Crystal record: AgGa3As2S2 (P-4m2)

This crystal was built from AgGa3As2Se2 (P-4m2; itself a constructed crystal) by replacing Se by S.

The geometry is from HSE06 (our DFT code, 420 eV cutoff) under symmetry constraints. Values from r2SCAN (our DFT code) and the machine-learned potential PET-MAD-S 1.6 follow a separate relaxation.

Computing times, on virtual CPUs of a shared AMD EPYC server
Method | k-points | One run
HSE06 (our DFT code) | 6×6×2 | 70 s on 2 CPUs
r2SCAN (our DFT code) | 6×6×2 | 39 s on 1 CPU
MS2 (GPAW) | 6×6×2 | not given
v2-sregTM (VASP) | 6×6×2 | not given
LC-ωPBE (VASP) | 3×3×1 | not given
PET-MAD-S 1.6 | n/a | under 1 s on 1 CPU
One run is the wall time to compute the 8-atom cell from scratch, at fixed geometry with those k-points, plus any analysis of its bands, orbitals and charges, which differs between methods.

The formation energy's elemental references include the S8 molecule.

{"space_group": "P-4m2 (No. 115)", "abc_angstrom": [3.933, 3.933, 11.623], "angles": [90, 90, 90], "sites": [["Ga", "1d", 0, 0, 0.5], ["Ga", "2f", 0.5, 0.5, 0.2532], ["As", "2g", 0, 0.5, 0.3761], ["S", "2g", 0.5, 0, 0.1425], ["Ag", "1a", 0, 0, 0]]}

Property | HSE06 | r2SCAN | PET-MAD-S 1.6
Band gap (eV) | 1.18 | 0.68 | n/a
Formation energy (eV/atom) | −0.518 | −0.520 | −0.515
Volume per atom (Å³) | 22.47 | 22.24 | 22.33
Bulk modulus (GPa) | n/a | n/a | 63
Harmonic-mean electron mass (m_e) | n/a | 0.098 | n/a

In HSE06 the gap is direct. LC-ωPBE typically makes a semiconductor's gap 4.5 eV too wide. The hybrid LC-ωPBE in the program VASP disagrees on the band gap, giving 6.11 eV. Local-orbital optB88-vdW in the program CP2K disagrees on the band gap, giving 0.00 eV.

At 0 K, HSE06 finds no imaginary vibration at the zone centre, though local-orbital optB88-vdW in the program CP2K finds it unstable, with imaginary vibration at the zone centre (down to 76i cm⁻¹).